Relaxed structures from a DFT study of OsCp2 adsorbed on α-cristobalite SiO2(101) with 4.9 single silanols per nm²

They can include metastable forms and reference structures, such as a clean host or a free molecule. Learned potentials proposed many of the starting structures, and made any amorphous part.

A slab (C10H26O64OsSi32), relaxed in r2SCAN+rVV10 with the first 40 atoms held:
133
Lattice="12.8567 0 0 -2.0524 12.6918 0 0 0 29" pbc="T T F"
H 7.08 2.814 5
H 3.353 5.987 5
H -0.375 9.16 5
H 8.755 12.333 5
H 1.73 0.184 5.474
H 10.859 3.357 5.474
H 7.132 6.53 5.474
H 3.405 9.703 5.474
O 5.86 1.102 6.332
O 2.133 4.275 6.332
O 11.262 7.448 6.332
O 7.535 10.621 6.332
Si 6.589 2.542 6.355
Si 2.862 5.715 6.355
Si -0.866 8.888 6.355
Si 8.264 12.061 6.355
Si 2.254 0.294 6.843
O 9.267 0.518 6.773
Si 11.383 3.467 6.843
O 5.539 3.691 6.773
Si 7.656 6.64 6.843
O 1.812 6.864 6.773
Si 3.929 9.813 6.843
O 10.941 10.037 6.773
O 0 2.816 6.898
O 9.129 5.989 6.898
O 5.402 9.162 6.898
O 1.675 12.335 6.898
Si 5.232 0.017 7.345
O 2.383 1.84 7.29
Si 1.505 3.19 7.345
O 11.512 5.013 7.29
Si 10.634 6.363 7.345
O 7.785 8.186 7.29
Si 6.907 9.536 7.345
O 4.058 11.358 7.29
O 7.806 2.577 7.414
O 4.078 5.75 7.414
O 0.351 8.923 7.414
O 9.48 12.096 7.414
Si 9.103 1.723 7.838
O 10.41 2.67 7.866
Si 5.379 4.891 7.85
O 6.679 5.85 7.862
Si 1.649 8.063 7.855
O 2.952 9.018 7.864
Si 10.78 11.239 7.857
O -0.774 12.192 7.864
O 5.251 0.643 8.833
O 1.544 3.805 8.835
O 10.682 7.012 8.818
O 6.912 10.163 8.836
O 8.859 1.15 9.323
O 5.21 4.294 9.339
O 1.449 7.485 9.352
O 10.585 10.691 9.367
O 9.237 5.32 10.2
O 1.752 11.66 10.245
Si 4.591 0.386 10.281
O 0.116 2.145 10.289
Si 0.908 3.558 10.293
Si 10.013 6.739 10.253
O 5.461 8.525 10.287
Si 6.264 9.928 10.296
O 3.579 1.59 10.641
O -0.121 4.764 10.606
O 8.981 7.932 10.589
O 5.282 11.152 10.668
Si 9.401 1.356 10.826
Si 5.699 4.517 10.868
Si 1.938 7.671 10.887
Si 11.058 10.868 10.908
O 10.854 0.674 10.969
O 7.177 3.91 11.114
O 3.407 7.047 11.102
O -0.323 10.261 11.13
O 9.572 2.913 11.224
O 5.815 6.088 11.214
Si 8.724 4.284 11.343
O 2.05 9.235 11.275
O 5.743 0.381 11.415
Si 12.361 1.111 11.374
O 2.069 3.585 11.415
O 11.164 6.746 11.389
Si 4.945 7.439 11.383
O 7.445 9.918 11.407
Si 1.228 10.618 11.376
O -1.709 12.419 11.358
Si -0.37 5.881 11.75
Si 8.759 9.04 11.746
O 8.36 0.629 11.819
Si 3.396 2.729 11.789
O 4.656 3.744 11.822
O 0.89 6.889 11.845
O 10.023 10.044 11.844
Si 5.055 12.3 11.792
O 12.433 1.877 12.802
O 8.964 4.973 12.805
O 1.426 11.299 12.845
O 5.101 8.034 12.882
H 8.381 11.914 13.016
H 9.882 4.96 13.117
O 3.199 2.06 13.248
O -0.728 5.139 13.157
H 8.709 7.368 13.233
H 5.998 8.148 13.215
O 8.45 8.295 13.163
H 3.307 1.108 13.332
H -0.393 4.239 13.262
H 2.293 11.201 13.256
O 4.805 11.684 13.271
H 12.225 1.351 13.606
H 5.575 11.49 13.815
H -0.768 12.35 13.804
H 9.966 1.649 14.126
C 8.193 12.111 14.059
C 10.008 0.706 14.65
C -1.058 12.442 14.838
H 8.23 10.06 14.964
C 8.095 11.123 15.094
H 0.916 1.968 15.151
H -1.178 10.31 15.507
C 0.783 0.976 15.553
Os 9.729 12.487 15.572
C -1.265 11.359 15.746
C 9.769 0.514 16.047
C 7.8 11.803 16.32
H 9.548 1.288 16.765
C 0.439 0.646 16.902
C -1.608 11.911 17.021
H 7.669 11.338 17.284
H 0.227 1.349 17.691
H -1.83 11.351 17.916

A slab (C10H26O64OsSi32), relaxed in r2SCAN+rVV10 with the first 40 atoms held:
133
Lattice="12.8567 0 0 -2.0524 12.6918 0 0 0 29" pbc="T T F"
H 7.08 2.814 5
H 3.353 5.987 5
H -0.375 9.16 5
H 8.755 12.333 5
H 1.73 0.184 5.474
H 10.859 3.357 5.474
H 7.132 6.53 5.474
H 3.405 9.703 5.474
O 5.86 1.102 6.332
O 2.133 4.275 6.332
O 11.262 7.448 6.332
O 7.535 10.621 6.332
Si 6.589 2.542 6.355
Si 2.862 5.715 6.355
Si -0.866 8.888 6.355
Si 8.264 12.061 6.355
Si 2.254 0.294 6.843
O 9.267 0.518 6.773
Si 11.383 3.467 6.843
O 5.539 3.691 6.773
Si 7.656 6.64 6.843
O 1.812 6.864 6.773
Si 3.929 9.813 6.843
O 10.941 10.037 6.773
O 0 2.816 6.898
O 9.129 5.989 6.898
O 5.402 9.162 6.898
O 1.675 12.335 6.898
Si 5.232 0.017 7.345
O 2.383 1.84 7.29
Si 1.505 3.19 7.345
O 11.512 5.013 7.29
Si 10.634 6.363 7.345
O 7.785 8.186 7.29
Si 6.907 9.536 7.345
O 4.058 11.358 7.29
O 7.806 2.577 7.414
O 4.078 5.75 7.414
O 0.351 8.923 7.414
O 9.48 12.096 7.414
Si 9.102 1.72 7.838
Si 5.378 4.888 7.847
O 10.409 2.67 7.866
O 6.678 5.848 7.864
Si 1.653 8.064 7.855
O 2.953 9.021 7.864
Si 10.78 11.24 7.85
O -0.774 12.194 7.865
O 5.269 0.653 8.827
O 1.549 3.801 8.838
O 10.629 7.007 8.831
O 6.912 10.192 8.818
O 8.869 1.122 9.316
O 5.196 4.261 9.321
O 1.482 7.492 9.358
O 10.591 10.677 9.354
O 1.814 11.653 10.245
Si 4.632 0.388 10.282
O 0.151 2.148 10.324
Si 0.945 3.558 10.311
O 9.299 5.296 10.292
Si 10.04 6.731 10.31
O 5.545 8.503 10.272
Si 6.3 9.932 10.284
O 3.605 1.577 10.646
O -0.071 4.764 10.647
O 8.992 7.886 10.741
O 5.277 11.112 10.686
Si 9.442 1.312 10.81
Si 5.742 4.467 10.831
O 10.9 0.63 10.93
Si 2.005 7.678 10.883
Si -1.742 10.855 10.875
O 7.21 3.823 11.022
O 5.884 6.04 11.148
O 3.48 7.058 11.086
O -0.269 10.233 11.061
O 9.614 2.862 11.207
Si 5.035 7.396 11.345
O 2.116 9.241 11.28
O 7.516 9.976 11.348
O -1.638 12.406 11.324
O 5.795 0.394 11.405
Si 12.396 1.073 11.358
O 2.117 3.571 11.421
Si 8.737 4.214 11.362
O 11.247 6.771 11.383
Si 1.267 10.609 11.361
O 8.426 0.564 11.82
Si 3.448 2.719 11.794
O 4.708 3.729 11.824
Si -0.303 5.905 11.773
Si 8.796 9.091 11.796
O 10.094 10.055 11.84
Si 5.083 12.278 11.797
O 0.975 6.893 11.852
O 12.452 1.78 12.826
O 1.395 11.292 12.838
O 8.834 4.789 12.873
O 5.277 7.947 12.856
H 8.168 11.736 12.921
H 9.706 5.038 13.2
O -0.646 5.213 13.206
H 6.192 7.872 13.158
H 2.277 11.313 13.226
H 3.023 1.133 13.294
O 3.323 2.046 13.259
O 8.485 8.478 13.269
O 4.826 11.692 13.285
H -0.266 4.344 13.369
H 12.068 1.285 13.558
H 5.596 11.481 13.839
C 8.429 11.99 13.934
H 8.337 9.134 13.975
H 9.06 0.971 14.405
H 10.16 10.63 14.384
H 5.398 9.404 14.615
C 9.869 0.331 14.722
C 9.484 11.404 14.713
C 5.893 9.688 15.53
H 7.5 8.136 15.753
Os 7.572 11.108 15.754
C 10.545 0.378 15.984
C 9.518 12.071 15.979
C 7.004 9.015 16.135
H 4.693 11.449 16.222
C 5.505 10.761 16.396
H 10.318 1.05 16.797
H 10.203 11.861 16.785
C 7.298 9.669 17.372
C 6.371 10.747 17.534
H 8.079 9.394 18.064
H 6.333 11.431 18.367

A slab (C10H26O64OsSi32), relaxed in r2SCAN+rVV10 with the first 40 atoms held:
133
Lattice="12.8567 0 0 -2.0524 12.6918 0 0 0 29" pbc="T T F"
H 7.08 2.814 5
H 3.353 5.987 5
H -0.375 9.16 5
H 8.755 12.333 5
H 1.73 0.184 5.474
H 10.859 3.357 5.474
H 7.132 6.53 5.474
H 3.405 9.703 5.474
O 5.86 1.102 6.332
O 2.133 4.275 6.332
O 11.262 7.448 6.332
O 7.535 10.621 6.332
Si 6.589 2.542 6.355
Si 2.862 5.715 6.355
Si -0.866 8.888 6.355
Si 8.264 12.061 6.355
Si 2.254 0.294 6.843
O 9.267 0.518 6.773
Si 11.383 3.467 6.843
O 5.539 3.691 6.773
Si 7.656 6.64 6.843
O 1.812 6.864 6.773
Si 3.929 9.813 6.843
O 10.941 10.037 6.773
O 0 2.816 6.898
O 9.129 5.989 6.898
O 5.402 9.162 6.898
O 1.675 12.335 6.898
Si 5.232 0.017 7.345
O 2.383 1.84 7.29
Si 1.505 3.19 7.345
O 11.512 5.013 7.29
Si 10.634 6.363 7.345
O 7.785 8.186 7.29
Si 6.907 9.536 7.345
O 4.058 11.358 7.29
O 7.806 2.577 7.414
O 4.078 5.75 7.414
O 0.351 8.923 7.414
O 9.48 12.096 7.414
Si 1.648 8.069 7.838
Si 9.104 1.717 7.855
O 10.407 2.672 7.865
Si 5.377 4.893 7.856
O 6.68 5.847 7.864
O 2.955 9.017 7.865
Si 10.781 11.237 7.85
O -0.775 12.196 7.862
O 5.279 0.667 8.818
O 1.509 3.816 8.837
O 10.654 6.992 8.832
O 6.941 10.145 8.838
O 1.41 7.496 9.323
O 10.611 10.64 9.339
O 8.902 1.141 9.352
O 5.182 4.338 9.364
O 9.201 5.313 10.233
O 1.78 11.667 10.199
Si 4.61 0.394 10.253
O 0.063 2.178 10.292
Si 0.862 3.583 10.297
Si 9.989 6.731 10.275
O 5.508 8.496 10.305
Si 6.309 9.904 10.299
O 3.577 1.586 10.591
O 8.975 7.934 10.632
O 5.285 11.115 10.612
O -0.12 4.807 10.668
Si 1.943 7.705 10.829
Si 9.393 1.329 10.886
Si 5.656 4.518 10.904
Si -1.757 10.86 10.868
O 3.394 7.02 10.984
O 10.861 0.702 11.098
O 7.132 3.912 11.128
O -0.278 10.255 11.112
O 2.118 9.262 11.224
O -1.643 12.431 11.218
O 9.509 2.893 11.273
O 5.746 6.07 11.347
Si 1.268 10.632 11.342
O 5.761 0.402 11.389
Si 12.399 1.091 11.385
O 2.045 3.575 11.407
Si 8.683 4.274 11.369
O 11.135 6.721 11.413
Si 4.904 7.452 11.383
O 7.471 9.927 11.42
Si 3.358 2.695 11.748
O 8.344 0.552 11.846
O 4.623 3.697 11.844
Si -0.353 5.955 11.791
O 0.892 6.984 11.815
Si 8.799 9.067 11.786
O 10.058 10.083 11.821
Si 5.033 12.234 11.753
O 8.88 4.965 12.834
O 4.988 8.194 12.823
O 1.506 11.322 12.804
O 12.548 1.685 12.885
H 2.897 5.569 12.99
H 2.423 11.309 13.116
H 3.302 1.025 13.236
H 0.587 1.807 13.219
O 3.048 1.953 13.166
H 9.748 4.878 13.245
O 8.616 8.385 13.241
O 4.674 11.499 13.164
O -0.601 5.336 13.269
H 8.665 7.426 13.297
H 5.035 10.613 13.29
H 4.776 7.659 13.619
H 0.167 5.166 13.823
H 6.604 5.875 13.761
C 2.712 5.759 14.035
H 2.546 7.998 14.134
C 2.54 7.047 14.645
C 6.321 5.928 14.8
H 2.641 3.695 14.911
C 2.558 4.762 15.055
H 6.345 8.128 15.225
H 6.107 3.772 15.36
Os 4.261 6.029 15.551
C 6.17 7.123 15.577
C 6.069 4.81 15.653
C 2.289 6.848 16.039
C 2.298 5.439 16.292
H 2.107 7.622 16.767
C 5.82 6.742 16.91
C 5.761 5.312 16.957
H 2.139 4.967 17.249
H 5.647 7.412 17.737
H 5.521 4.717 17.825

A slab (C10H26O64OsSi32), relaxed in r2SCAN+rVV10 with the first 40 atoms held:
133
Lattice="12.8567 0 0 -2.0524 12.6918 0 0 0 29" pbc="T T F"
H 7.08 2.814 5
H 3.353 5.987 5
H -0.375 9.16 5
H 8.755 12.333 5
H 1.73 0.184 5.474
H 10.859 3.357 5.474
H 7.132 6.53 5.474
H 3.405 9.703 5.474
O 5.86 1.102 6.332
O 2.133 4.275 6.332
O 11.262 7.448 6.332
O 7.535 10.621 6.332
Si 6.589 2.542 6.355
Si 2.862 5.715 6.355
Si -0.866 8.888 6.355
Si 8.264 12.061 6.355
Si 2.254 0.294 6.843
O 9.267 0.518 6.773
Si 11.383 3.467 6.843
O 5.539 3.691 6.773
Si 7.656 6.64 6.843
O 1.812 6.864 6.773
Si 3.929 9.813 6.843
O 10.941 10.037 6.773
O 0 2.816 6.898
O 9.129 5.989 6.898
O 5.402 9.162 6.898
O 1.675 12.335 6.898
Si 5.232 0.017 7.345
O 2.383 1.84 7.29
Si 1.505 3.19 7.345
O 11.512 5.013 7.29
Si 10.634 6.363 7.345
O 7.785 8.186 7.29
Si 6.907 9.536 7.345
O 4.058 11.358 7.29
O 7.806 2.577 7.414
O 4.078 5.75 7.414
O 0.351 8.923 7.414
O 9.48 12.096 7.414
Si 9.105 1.719 7.853
O 10.408 2.675 7.864
Si 5.375 4.891 7.851
O 6.68 5.844 7.866
Si 1.649 8.066 7.852
O 2.956 9.015 7.866
Si 10.781 11.24 7.852
O -0.773 12.193 7.863
O 5.269 0.662 8.821
O 1.549 3.84 8.817
O 10.64 6.987 8.836
O 6.933 10.152 8.835
O 5.152 4.308 9.34
O 8.921 1.143 9.352
O 1.428 7.511 9.354
O 10.598 10.679 9.356
O 0.093 2.152 10.197
O 1.833 11.615 10.209
Si 4.614 0.37 10.26
Si 0.878 3.567 10.251
O 9.209 5.343 10.301
Si 10.003 6.755 10.301
O 5.541 8.466 10.298
Si 6.302 9.897 10.295
O 3.547 1.529 10.61
O -0.145 4.765 10.593
O 5.268 11.095 10.627
O 9.009 7.974 10.662
Si 9.406 1.348 10.885
Si 5.649 4.461 10.872
Si 1.938 7.671 10.882
Si -1.755 10.892 10.881
O 7.128 3.849 11.045
O 3.412 7.036 11.04
O 10.885 0.744 11.116
O -0.281 10.274 11.094
O 9.516 2.911 11.274
O 5.747 6.012 11.314
O 2.07 9.223 11.325
O -1.633 12.456 11.269
O 5.774 0.409 11.385
Si 12.428 1.134 11.353
O 2.04 3.567 11.377
Si 8.646 4.27 11.384
O 11.186 6.745 11.407
Si 4.948 7.415 11.379
O 7.467 9.941 11.411
Si 1.264 10.624 11.364
Si 3.335 2.667 11.746
O 8.367 0.544 11.83
O 4.629 3.632 11.816
Si -0.358 5.871 11.758
O 0.916 6.868 11.845
Si 8.808 9.116 11.803
O 10.071 10.119 11.849
Si 5.044 12.241 11.752
O -0.218 1.867 12.799
O 5.161 8.118 12.827
O 1.456 11.36 12.809
O 8.7 4.897 12.879
H 3.07 5.585 13.05
H 0.683 1.829 13.152
O 2.963 1.955 13.163
H -0.524 4.154 13.171
O -0.623 5.116 13.175
H 9.557 5.164 13.228
H 2.348 11.341 13.183
O 4.693 11.542 13.181
H 3.271 1.05 13.289
O 8.664 8.48 13.284
H 5.12 10.698 13.366
H 7.864 7.973 13.451
H 4.703 7.728 13.606
H 2.936 9.276 13.779
C 3.275 5.434 14.098
H 5.516 5.56 14.228
C 4.565 5.436 14.725
C 2.994 9.043 14.83
H 1.229 5.114 14.939
C 2.294 5.168 15.102
H 5.182 9.296 15.313
H 0.865 8.593 15.354
Os 3.325 7.026 15.603
C 4.185 9.039 15.635
C 1.894 8.675 15.666
C 4.378 5.177 16.119
C 2.976 5.008 16.35
H 5.158 5.105 16.86
C 2.402 8.441 16.983
C 3.815 8.666 16.965
H 2.513 4.799 17.302
H 1.821 8.143 17.841
H 4.484 8.58 17.806

The free adsorbate (C10H10Os), relaxed in r2SCAN+rVV10:
21
C10H10Os
Os 0 -0.001 0.001
C -1.707 -1.195 -0.648
C -1.989 -0.632 0.638
C -1.966 0.795 0.512
C -1.669 1.113 -0.853
C -1.509 -0.116 -1.57
H -1.662 -2.246 -0.884
H -2.194 -1.185 1.54
H -2.15 1.504 1.303
H -1.59 2.105 -1.27
H -1.288 -0.213 -2.621
C 1.873 1.108 -0.125
C 2.024 -0.147 -0.797
C 1.821 -1.19 0.164
C 1.545 -0.579 1.429
C 1.577 0.842 1.25
H 1.974 2.084 -0.574
H 2.26 -0.283 -1.84
H 1.878 -2.249 -0.029
H 1.356 -1.097 2.356
H 1.416 1.581 2.019
